Relaxed structures from a DFT study of an O vacancy near the interface of amorphous Al2O3 on amorphous In3GaZn2O8

They can include metastable forms and reference structures, such as a clean host or a free molecule. Learned potentials proposed many of the starting structures, and made any amorphous part.

A periodic cell (Al52Ga10In30O157Zn20), relaxed in r2SCAN:
269
Lattice="11 0 0 0 11 0 0 0 26.1985" pbc="T T T"
O 7.53 9.476 0.247
O 0.313 10.067 0.202
In 8.235 3.527 0.382
In 2.542 3.761 0.639
O 5.535 7.165 0.612
Zn 6.916 0.236 0.814
Zn 3.567 0.353 0.766
O 9.205 5.195 1.008
Ga 5.722 5.278 1.043
In 3.461 7.467 1.093
O 1.309 7.737 1.147
In 9.387 9.111 1.075
O 5.961 3.207 1.154
O 3.843 5.229 1.415
In 0.074 6.039 1.405
Zn 0.036 2.433 1.622
O 9.168 2.255 1.711
O 3.259 9.687 1.733
O 3.28 2.048 1.911
Zn 1.324 9.715 1.952
O 1.025 3.994 2.261
O 5.843 0.118 2.44
O 9.439 7.499 2.409
O 0.853 0.802 2.56
O 8.848 10.524 2.574
Zn 8.447 5.734 2.718
In 5.323 2.13 2.797
O 6.512 5.646 2.757
O 3.93 7.28 3.157
Zn 4.125 5.202 3.416
Ga 10.319 0.104 3.508
Ga 2.33 1.55 3.47
Zn 8.861 2.742 3.534
O 0.567 6.525 3.612
O 0.24 9.45 3.632
In 4.282 9.472 3.56
O 7.153 1.981 3.942
O 9.435 4.518 4.017
Ga 10.191 7.745 4.12
O 4.705 3.537 4.21
O 6.148 8.937 4.218
In 7.264 10.711 4.154
O 3.546 0.387 4.273
In 0.645 4.452 4.312
Zn 2.31 7.136 4.285
O 10.034 1.513 4.609
In 6.415 6.9 4.575
O 2.654 5.303 4.821
O 1.763 2.591 4.882
O 8.539 7.143 5.017
O 2.947 8.73 5.219
Zn 1.179 9.502 5.375
In 6.315 2.887 5.636
O 8.843 10.175 5.581
O 6.852 5.005 5.684
O 10.846 8.11 5.903
Zn 4.311 0.51 6.045
O 6.348 0.505 5.992
In 8.959 5.008 6.067
In 3.149 3.899 6.184
O 0.108 4.857 6.308
O 5.154 6.938 6.271
In 9.159 1.055 6.483
Zn 1.176 1.605 6.521
O 4.514 2.381 6.617
O 8.136 2.965 6.757
In 8.879 8.422 6.851
O 1.189 10.671 6.86
Zn 0.391 6.581 7.068
In 3.886 8.27 7.12
Zn 5.866 5.49 7.321
O 10.619 1.976 7.538
O 4.3 10.312 7.61
O 2.118 2.862 7.729
O 9.365 6.443 7.664
O 1.784 7.776 7.873
O 7.166 8.753 7.992
In 6.428 10.774 8.009
O 4.177 4.726 8.072
Ga 0.931 9.489 8.217
O 8.356 0.567 8.396
In 3.99 2.558 8.702
O 10.175 9.182 8.805
O 5.951 1.732 8.921
In 7.79 2.789 8.863
O 6.836 4.842 8.922
In 0.382 3.042 9.101
O 4.374 8.039 9.232
Zn 8.646 5.618 9.267
O 9.451 3.871 9.722
Zn 2.292 7.521 9.816
O 1.804 9.671 9.843
In 6.562 8.168 9.912
In 3.942 10.118 9.865
O 3.245 1.085 9.983
In 4.824 5.22 10.044
In 9.276 0.088 10.178
O 6.064 10.21 10.204
O 10.844 1.38 10.416
O 1.822 3.772 10.394
O 8.515 7.222 10.427
Ga 10.166 8.081 10.355
O 0.539 6.936 10.634
Zn 1.49 0.46 10.668
O 4.619 3.267 10.722
Zn 5.957 1.669 10.919
O 7.962 1.691 10.896
O 3.214 6.323 11.047
O 6.032 6.497 11.163
O 9.878 9.54 11.543
Ga 2.985 2.791 11.574
In 9.27 2.951 11.875
In 1.425 5.351 11.852
O 3.716 9.504 11.996
Zn 7.896 6.425 12.17
O 2.101 1.322 12.315
In 4.506 7.465 12.306
O 10.849 4.035 12.469
O 7.985 4.558 12.63
O 5.293 1.205 12.653
O 6.257 8.588 12.684
Zn 5.527 10.34 12.704
O 2.878 4.122 12.847
Ga 9.932 8.989 13.326
O 10.034 1.442 13.355
O 8.702 7.601 13.524
Ga 0.862 1.425 13.629
In 2.461 9.415 13.654
O 0.605 8.371 13.816
O 0.945 5.693 14.029
O 3.425 7.49 14.008
Ga 5.876 1.92 14.218
O 5.556 3.784 14.153
Al 0.066 4.213 14.187
Al 7.285 4.179 14.18
Zn 3.789 4.475 14.402
O 7.669 2.449 14.484
In 7.135 8.591 14.589
O 1.352 10.932 14.575
O 6.394 10.575 14.662
O 1.041 2.867 14.758
O 9.422 9.955 14.842
Al 0.719 7.068 15.026
In 9.139 1.117 15.253
O 9.724 4.451 15.307
O 7.282 5.612 15.295
O 3.093 9.367 15.712
Al 3.694 7.629 15.849
O 5.211 1.554 15.948
O 4.113 5.753 15.941
O 10.15 7.209 15.944
O 5.649 7.692 15.887
Al 8.913 5.889 15.991
O 1.957 6.877 16.239
Al 6.166 0.091 16.325
O 3.064 3.523 16.317
Al 9.759 8.965 16.326
Al 1.848 10.496 16.271
Al 1.345 2.632 16.519
Al 5.843 5.835 16.459
O 8.055 8.591 16.625
O 10.427 2.094 16.704
Al 2.471 5.213 16.729
O 7.806 0.556 16.839
O 2.097 1.11 16.89
O 0.304 9.697 16.928
Al 4.573 2.847 16.999
O 0.782 4.35 17.043
Al 10.053 3.769 17.164
O 5.813 4.13 17.235
O 5.485 9.855 17.372
O 8.718 4.932 17.521
Al 6.53 8.317 17.494
O 6.596 6.54 17.917
O 3.876 7.762 17.869
Al 7.303 3.905 18.234
O 2.589 10.232 18.232
Al 7.798 1.373 18.438
Al 4.101 9.413 18.36
O 4.182 2.027 18.491
O 2.622 5.315 18.485
Al 2.517 1.111 18.737
Al 0.825 9.612 18.672
O 1.427 2.596 18.781
O 10.112 3.479 19.044
Al 2.729 6.989 18.961
Al 1.187 4.39 19.11
O 1.307 7.981 19.143
O 6.395 0.539 19.204
O 6.821 8.579 19.267
O 10.138 9.101 19.27
O 9.275 0.896 19.356
O 0.033 5.719 19.399
O 0.773 0.239 19.501
Al 10.826 1.873 19.45
Al 7.178 6.788 19.61
O 7.453 4.707 19.858
Al 9.401 5.002 19.883
O 8.905 6.774 19.922
Al 10.636 7.419 19.867
Al 5.036 1.532 20
O 4.508 9.367 20.157
Al 9.419 10.363 20.244
Al 6.353 10.001 20.312
O 3.3 0.876 20.434
O 3.404 6.813 20.577
O 5.913 6.406 20.838
O 1.829 4.331 20.906
O 5.856 2.843 20.986
O 7.937 10.246 21.104
O 0.401 1.935 21.213
Al 6.114 4.654 21.296
Al 4.82 7.78 21.304
Al 0.919 0.22 21.407
O 5.519 0.374 21.437
O 2.015 9.828 21.52
Al 3.748 10.46 21.512
O 9.8 4.633 21.587
O 0.108 7.421 21.587
Al 2.921 5.523 21.666
O 10.383 10.429 21.705
O 6.143 8.794 22.003
Al 1.326 3.102 22.073
O 4.333 4.596 22.221
Al 6.46 1.697 22.309
Al 1.651 8.168 22.369
Al 0.064 5.765 22.497
O 3.589 8.325 22.573
O 8.124 2.293 22.686
Al 7.523 9.592 22.68
O 7.145 4.863 22.817
O 1.843 6.326 22.807
Al 8.78 4.092 22.947
O 2.716 2.426 23.001
O 0.589 4.056 23.314
O 3.92 10.915 23.322
O 0.961 0.437 23.412
Al 10.425 10.03 23.405
Al 4.101 3.404 23.51
O 8.955 8.918 23.475
O 7.002 0.096 23.603
O 5.54 2.383 23.701
O 9.773 5.9 23.738
O 0.701 8.816 23.845
Al 2.59 0.872 23.876
O 4.963 6.469 24.057
Al 6.503 5.771 24.218
Al 4.095 7.935 24.202
Al 8.473 1.481 24.254
Al 9.206 7.389 24.408
Al 5.364 10.819 24.36
O 9.788 0.329 24.565
O 9.294 3.376 24.588
O 7.508 7.122 24.834
O 5.335 9.115 24.831
Al 0.024 3.857 24.951
O 3.962 3.398 25.296
O 2.769 8.055 25.34
Al 0.473 0.616 25.365
O 2.291 0.63 25.555
Al 5.643 2.597 25.599
O 6.539 4.611 25.563
Al 0.973 8.41 25.61
O 7.418 1.791 25.663
O 5.144 0.774 25.847
O 10.223 7.758 25.798
Al 6.503 8.216 25.822
O 0.404 2.341 25.856
O 0.976 4.96 25.954

A periodic cell (Al52Ga10In30O157Zn20, charge +1, net moment 1 μB), relaxed in r2SCAN:
269
Lattice="11 0 0 0 11 0 0 0 26.1985" pbc="T T T"
O 0.308 10.001 0.177
O 7.524 9.436 0.266
In 8.182 3.504 0.404
O 5.383 7.091 0.384
In 2.512 3.699 0.641
Zn 6.966 0.228 0.827
Zn 3.596 0.299 0.771
O 9.133 5.196 0.946
Ga 5.659 5.243 1
O 5.984 3.195 1.131
In 3.393 7.417 1.142
In 9.383 9.071 1.106
O 1.266 7.681 1.167
O 3.798 5.181 1.408
In 0.037 5.967 1.428
Zn 0.027 2.344 1.633
O 9.157 2.224 1.675
O 3.239 9.639 1.732
O 3.261 2.006 1.882
Zn 1.304 9.704 1.959
O 0.977 3.942 2.253
O 5.831 0.107 2.4
O 9.422 7.445 2.401
O 8.83 10.527 2.543
O 0.839 0.739 2.577
O 6.466 5.692 2.669
Zn 8.399 5.713 2.692
In 5.303 2.106 2.779
O 3.949 7.241 3.164
Zn 4.122 5.179 3.417
Ga 2.317 1.519 3.462
Zn 8.861 2.735 3.503
Ga 10.271 0.053 3.573
O 0.559 6.477 3.606
O 0.198 9.4 3.605
In 4.269 9.465 3.56
O 7.149 1.978 3.903
O 9.405 4.523 3.984
Ga 10.185 7.694 4.105
In 7.244 10.72 4.132
O 3.586 0.402 4.249
O 4.707 3.517 4.18
O 6.144 8.941 4.191
In 0.625 4.407 4.319
Zn 2.303 7.102 4.289
O 10.045 1.546 4.585
In 6.383 6.904 4.558
O 2.637 5.272 4.807
O 1.771 2.571 4.87
O 8.517 7.143 4.994
O 2.927 8.727 5.17
Zn 1.154 9.478 5.342
O 8.9 10.216 5.489
In 6.322 2.904 5.599
O 6.822 5.019 5.663
O 10.841 8.086 5.879
O 6.365 0.533 5.976
Zn 4.315 0.553 6.033
In 8.934 5.034 6.041
In 3.144 3.899 6.189
O 5.118 6.941 6.246
O 0.076 4.837 6.31
In 9.137 1.092 6.456
Zn 1.193 1.572 6.5
O 4.545 2.413 6.631
O 8.131 3 6.754
In 8.882 8.451 6.785
O 1.24 10.646 6.817
Zn 0.378 6.568 7.073
In 3.853 8.293 7.074
Zn 5.83 5.5 7.308
O 10.643 1.878 7.548
O 9.348 6.476 7.638
O 4.299 10.349 7.603
O 2.122 2.839 7.709
O 1.766 7.791 7.85
O 7.146 8.816 7.868
In 6.417 10.832 8.001
O 4.154 4.743 8.098
Ga 0.911 9.498 8.185
O 8.333 0.612 8.384
In 3.993 2.599 8.716
O 10.153 9.23 8.79
In 7.752 2.807 8.855
O 6.802 4.908 8.947
O 5.922 1.732 9.004
In 0.369 3.046 9.048
Zn 8.662 5.618 9.226
O 4.356 8.046 9.164
O 9.444 3.877 9.678
In 6.537 8.093 9.707
Zn 2.312 7.577 9.792
O 1.8 9.713 9.806
In 3.92 10.165 9.8
O 3.226 1.151 10.036
In 4.812 5.287 10.064
In 9.255 0.107 10.166
O 6.069 10.106 10.226
O 1.838 3.758 10.333
Ga 10.145 8.089 10.307
O 10.812 1.422 10.448
O 8.494 7.225 10.384
O 0.544 6.966 10.553
Zn 1.445 0.466 10.652
O 4.62 3.334 10.766
O 7.954 1.736 10.909
Zn 5.985 1.928 11.06
O 3.247 6.413 11.075
O 6.006 6.629 11.209
Ga 2.951 2.743 11.529
O 9.804 9.502 11.547
In 1.476 5.391 11.715
In 9.296 2.996 11.833
O 3.771 9.56 11.941
Zn 7.825 6.441 12.086
Zn 5.7 10.354 12.225
O 2.099 1.246 12.342
O 10.84 4.171 12.361
In 4.533 7.574 12.377
O 7.927 4.576 12.591
O 5.462 1.135 12.739
O 2.813 4.088 12.793
O 6.321 8.707 12.946
O 10.03 1.482 13.342
Ga 9.986 8.965 13.303
Ga 0.841 1.449 13.628
O 8.801 7.43 13.574
O 0.72 8.54 13.735
In 2.584 9.678 13.672
O 1.07 5.833 13.929
Al 0.211 4.343 14.031
Al 7.156 4.166 14.104
O 3.435 7.722 14.057
O 5.487 3.655 14.151
Ga 5.968 1.74 14.407
Zn 3.724 4.281 14.387
O 7.698 2.562 14.569
O 1.101 2.966 14.648
O 1.373 0.051 14.695
In 7.13 9.062 14.767
O 9.377 9.923 14.799
Al 0.891 7.227 14.92
O 9.794 4.749 15.047
Al 8.975 6.333 14.986
O 6.727 0.037 15.13
In 9.106 1.167 15.22
O 7.274 5.67 15.168
O 10.251 7.354 15.765
O 3.175 9.528 15.798
O 4.114 5.878 15.861
Al 3.701 7.766 15.879
O 5.705 7.846 15.986
O 5.194 1.653 16.157
O 3.058 3.616 16.28
Al 5.831 5.978 16.27
O 1.994 7.012 16.251
Al 9.828 9.014 16.338
Al 1.292 2.719 16.417
Al 1.873 10.591 16.387
O 10.423 2.365 16.517
Al 10.076 4.081 16.703
Al 2.489 5.332 16.698
O 8.116 8.706 16.72
Al 6.391 0.548 16.921
O 0.826 4.458 16.932
O 1.987 1.234 17.025
O 0.33 9.735 17.001
O 8.163 0.898 17.064
Al 4.508 2.952 17.093
O 5.769 4.231 17.132
O 8.78 4.711 17.631
Al 6.583 8.375 17.559
O 5.666 10.046 17.65
O 6.674 6.449 17.907
O 3.978 7.826 17.927
Al 7.13 4.69 18.089
O 2.586 10.258 18.258
Al 4.145 9.506 18.391
O 2.709 5.352 18.486
O 3.951 2.262 18.62
O 6.463 1.572 18.674
Al 8.239 1.63 18.668
Al 0.882 9.525 18.75
Al 2.402 1.177 18.859
O 1.164 2.648 18.959
Al 2.922 7.001 19.085
Al 1.381 4.383 19.192
O 1.38 7.828 19.152
O 9.361 2.939 19.308
O 6.803 8.464 19.327
O 10.223 8.902 19.297
O 10.972 5.399 19.352
O 9.297 0.562 19.534
O 0.792 0.213 19.578
Al 10.707 1.767 19.653
Al 7.2 6.769 19.733
O 7.3 4.671 19.835
Al 9.298 4.745 19.802
Al 10.675 7.185 19.804
Al 5.073 1.653 19.922
O 8.926 6.598 19.863
O 4.482 9.377 20.168
Al 9.407 10.033 20.323
O 3.36 0.81 20.471
Al 6.26 9.672 20.545
O 3.487 6.715 20.747
O 5.915 0.406 21.023
O 1.89 4.262 20.968
O 5.985 6.371 20.973
O 5.791 2.857 21.081
O 7.938 9.816 21.139
Al 6.101 4.598 21.348
O 0.315 1.847 21.362
O 1.865 9.689 21.423
Al 3.568 10.258 21.45
Al 0.822 0.125 21.489
O 0.096 7.256 21.535
O 9.764 4.552 21.558
Al 2.898 5.445 21.804
Al 4.853 7.454 21.842
O 10.32 10.289 21.787
Al 1.301 3.033 22.112
Al 6.528 1.63 22.247
O 6.03 8.778 22.152
O 4.327 4.556 22.352
Al 1.566 8.075 22.387
Al 0.005 5.677 22.499
O 3.455 8.412 22.642
O 8.147 2.28 22.684
O 7.132 4.819 22.84
Al 7.513 9.493 22.794
O 1.795 6.27 22.879
O 2.679 2.349 23.012
Al 8.78 4.084 22.971
O 4.002 10.925 23.146
O 0.555 4.012 23.322
O 0.999 0.292 23.401
O 6.999 0.06 23.523
Al 4.104 3.254 23.51
Al 10.382 9.934 23.488
O 5.022 6.713 23.606
O 8.924 8.84 23.599
O 5.523 2.207 23.678
O 9.681 5.821 23.714
Al 2.625 0.766 23.826
O 0.643 8.7 23.859
Al 6.423 5.782 24.161
Al 8.547 1.527 24.266
Al 4.043 8.055 24.267
Al 5.378 10.896 24.313
Al 9.158 7.284 24.481
O 9.814 0.314 24.567
O 9.308 3.314 24.61
O 7.43 7.093 24.835
O 5.31 9.184 24.853
Al 0.036 3.777 24.976
O 3.947 3.323 25.279
Al 0.525 0.539 25.364
O 2.729 7.992 25.372
O 2.348 0.489 25.5
O 6.379 4.598 25.47
O 7.417 1.769 25.631
Al 5.635 2.561 25.591
Al 0.933 8.326 25.637
O 5.144 0.761 25.845
O 10.195 7.672 25.833
Al 6.465 8.231 25.83
O 0.483 2.266 25.851
O 0.951 4.914 25.955

A periodic cell (Al52Ga10In30O157Zn20, charge +1, net moment 1 μB), relaxed in r2SCAN:
269
Lattice="11 0 0 0 11 0 0 0 26.1985" pbc="T T T"
O 7.567 9.489 0.231
O 0.355 10.063 0.19
In 8.236 3.528 0.416
O 5.536 7.164 0.585
In 2.571 3.733 0.662
Zn 3.641 0.326 0.788
Zn 7.043 0.255 0.878
O 9.246 5.183 0.996
Ga 5.732 5.277 1.042
In 3.468 7.458 1.097
O 1.321 7.724 1.139
In 9.414 9.11 1.083
O 6.007 3.189 1.155
O 3.86 5.218 1.414
In 0.108 6.016 1.438
Zn 0.047 2.412 1.638
O 9.178 2.237 1.711
O 3.272 9.664 1.734
O 3.296 2.033 1.907
Zn 1.337 9.729 1.953
O 1.04 3.965 2.281
O 5.852 0.122 2.418
O 9.439 7.488 2.39
O 8.828 10.552 2.536
O 0.853 0.782 2.569
O 6.524 5.638 2.742
Zn 8.451 5.739 2.696
In 5.327 2.127 2.797
O 3.947 7.252 3.161
Zn 4.109 5.184 3.421
Ga 10.292 0.104 3.517
Ga 2.331 1.544 3.464
Zn 8.861 2.744 3.532
O 0.558 6.503 3.609
O 0.201 9.437 3.595
In 4.276 9.463 3.567
O 7.156 1.984 3.944
O 9.424 4.523 4.006
Ga 10.177 7.728 4.1
In 7.238 10.716 4.146
O 4.689 3.522 4.21
O 6.14 8.937 4.219
O 3.563 0.393 4.258
In 0.625 4.426 4.328
Zn 2.306 7.113 4.27
O 10.04 1.53 4.612
In 6.376 6.891 4.562
O 2.629 5.286 4.825
O 1.76 2.574 4.882
O 8.513 7.134 4.986
O 2.921 8.728 5.173
Zn 1.149 9.491 5.323
O 8.845 10.199 5.527
In 6.299 2.897 5.629
O 6.811 5.01 5.698
O 10.825 8.101 5.876
Zn 4.275 0.549 6.04
O 6.323 0.532 5.987
In 8.922 5.025 6.043
In 3.123 3.884 6.187
O 0.066 4.821 6.329
O 5.109 6.937 6.261
In 9.1 1.074 6.464
Zn 1.161 1.557 6.486
O 4.514 2.402 6.659
O 8.119 2.986 6.778
In 8.848 8.438 6.786
O 1.278 10.632 6.815
Zn 0.36 6.566 7.054
In 3.823 8.28 7.072
Zn 5.794 5.487 7.32
O 10.63 1.765 7.588
O 9.325 6.467 7.637
O 4.257 10.34 7.616
O 2.075 2.834 7.708
O 1.74 7.775 7.846
O 7.108 8.812 7.876
In 6.364 10.824 8.004
O 4.117 4.726 8.115
Ga 0.881 9.485 8.162
O 8.269 0.612 8.392
In 3.924 2.584 8.739
O 10.118 9.207 8.751
In 7.685 2.783 8.872
O 5.848 1.717 9.04
In 0.315 3.01 9.041
O 6.761 4.873 8.963
Zn 8.629 5.582 9.203
O 4.295 8.03 9.177
O 9.398 3.841 9.677
In 6.483 8.086 9.699
Zn 2.281 7.533 9.782
O 1.739 9.694 9.804
In 3.853 10.156 9.793
O 3.143 1.142 10.078
In 4.783 5.243 10.071
In 9.189 0.077 10.157
O 6.004 10.095 10.232
O 1.788 3.7 10.337
O 8.453 7.201 10.348
Ga 10.109 8.053 10.254
O 10.728 1.41 10.482
O 0.504 6.925 10.535
Zn 1.344 0.413 10.675
O 4.548 3.312 10.831
O 7.878 1.694 10.931
Zn 5.922 1.916 11.104
O 3.199 6.345 11.085
O 5.962 6.609 11.194
Ga 2.868 2.652 11.543
O 9.773 9.465 11.502
In 1.418 5.33 11.687
In 9.253 2.925 11.835
O 3.713 9.529 11.925
Zn 7.786 6.378 12.015
Zn 5.626 10.356 12.216
In 4.484 7.552 12.347
O 1.985 1.168 12.378
O 10.792 4.103 12.366
O 7.852 4.531 12.545
O 5.348 1.119 12.795
O 2.635 3.943 12.863
O 6.25 8.704 12.927
Ga 9.949 8.906 13.242
O 9.937 1.389 13.367
O 8.751 7.388 13.498
In 2.527 9.63 13.641
Ga 0.743 1.363 13.688
O 0.677 8.468 13.679
O 1.062 5.759 13.924
Al 0.225 4.259 14.02
O 3.376 7.649 14.024
Al 7.097 4.117 14.061
O 5.421 3.642 14.263
Zn 3.668 4.322 14.337
O 7.623 2.501 14.439
Ga 5.887 1.699 14.465
In 7.051 8.992 14.748
O 1.312 10.957 14.702
O 0.896 2.842 14.79
O 9.366 9.846 14.758
Al 8.938 6.284 14.873
Al 0.875 7.172 14.874
O 9.743 4.697 14.973
O 6.782 0.004 15.122
In 8.827 0.971 15.113
O 7.267 5.583 15.149
O 10.219 7.273 15.703
O 3.142 9.459 15.746
O 4.05 5.784 15.808
Al 3.679 7.696 15.839
O 5.703 7.658 15.908
O 5.186 1.586 16.244
Al 5.793 5.846 16.226
O 1.953 6.976 16.227
O 2.958 3.558 16.309
Al 9.836 8.94 16.281
Al 1.867 10.529 16.364
Al 1.255 2.688 16.567
Al 10.005 4.03 16.585
O 8.12 8.652 16.65
Al 2.401 5.282 16.655
O 10.309 2.268 16.762
O 0.702 4.462 16.861
O 1.978 1.166 17.016
O 0.31 9.694 16.985
Al 6.292 0.404 17.079
O 7.931 1.108 17.085
Al 4.434 2.929 17.083
O 5.652 4.233 17.24
O 5.581 9.765 17.295
O 8.46 3.934 17.388
Al 6.597 8.258 17.472
O 6.809 6.386 17.88
O 3.944 7.757 17.855
Al 8.988 2.093 18.064
Al 7.078 4.616 18.152
O 2.625 10.227 18.232
Al 4.171 9.437 18.311
O 2.632 5.339 18.425
O 4.011 2.244 18.633
Al 0.871 9.584 18.738
Al 2.463 1.142 18.83
O 1.304 2.699 18.859
O 6.037 0.488 18.963
Al 2.816 6.997 18.963
O 1.333 7.895 19.112
O 9.5 0.819 19.238
O 6.843 8.533 19.232
Al 1.365 4.43 19.264
O 9.736 3.19 19.362
O 0.001 5.523 19.39
O 10.213 9.036 19.352
O 0.896 0.25 19.594
Al 10.903 1.876 19.715
Al 7.25 6.853 19.715
O 7.442 4.679 19.864
O 8.964 6.67 19.916
Al 10.693 7.315 19.864
Al 4.98 1.558 20.012
Al 9.401 4.843 20.012
O 4.525 9.332 20.133
Al 6.331 10.058 20.213
Al 9.467 10.363 20.209
O 3.298 0.858 20.497
O 3.455 6.779 20.585
O 5.945 6.393 20.836
O 5.891 2.832 20.979
O 1.937 4.344 20.994
O 7.936 10.29 20.982
Al 6.117 4.63 21.345
Al 4.863 7.786 21.305
O 5.582 0.377 21.369
O 0.509 1.925 21.375
Al 0.989 0.183 21.512
O 2.036 9.757 21.51
Al 3.776 10.406 21.52
O 0.182 7.323 21.571
O 9.856 4.613 21.689
O 10.39 10.466 21.715
Al 3.006 5.559 21.766
O 6.204 8.784 21.941
Al 1.426 3.12 22.187
Al 6.513 1.677 22.304
O 4.396 4.579 22.252
Al 1.68 8.149 22.394
Al 0.113 5.754 22.592
O 3.647 8.337 22.565
Al 7.558 9.626 22.594
O 8.167 2.308 22.697
O 7.176 4.876 22.829
O 1.909 6.344 22.884
Al 8.796 4.094 23.014
O 2.795 2.421 23.065
O 3.994 10.908 23.3
O 1.062 0.382 23.43
O 0.668 4.088 23.388
O 8.96 8.914 23.416
Al 10.427 10.012 23.412
O 7.037 0.1 23.544
Al 4.177 3.399 23.561
O 5.602 2.373 23.703
O 9.793 5.91 23.785
O 0.696 8.787 23.828
Al 2.68 0.853 23.915
O 4.976 6.464 24.01
Al 6.52 5.785 24.236
Al 4.127 7.938 24.211
Al 8.545 1.51 24.269
Al 9.207 7.41 24.413
Al 5.43 10.809 24.362
O 9.847 0.335 24.547
O 9.34 3.361 24.615
O 7.518 7.138 24.835
O 5.372 9.108 24.816
Al 0.059 3.85 25.011
O 4.024 3.39 25.328
O 2.787 8.068 25.328
Al 0.537 0.599 25.375
O 2.352 0.62 25.581
Al 5.686 2.557 25.618
O 6.571 4.624 25.571
Al 0.988 8.405 25.613
O 7.466 1.775 25.664
O 5.183 0.761 25.834
O 10.228 7.796 25.785
Al 6.529 8.232 25.836
O 0.452 2.322 25.869
O 1.02 4.955 25.989
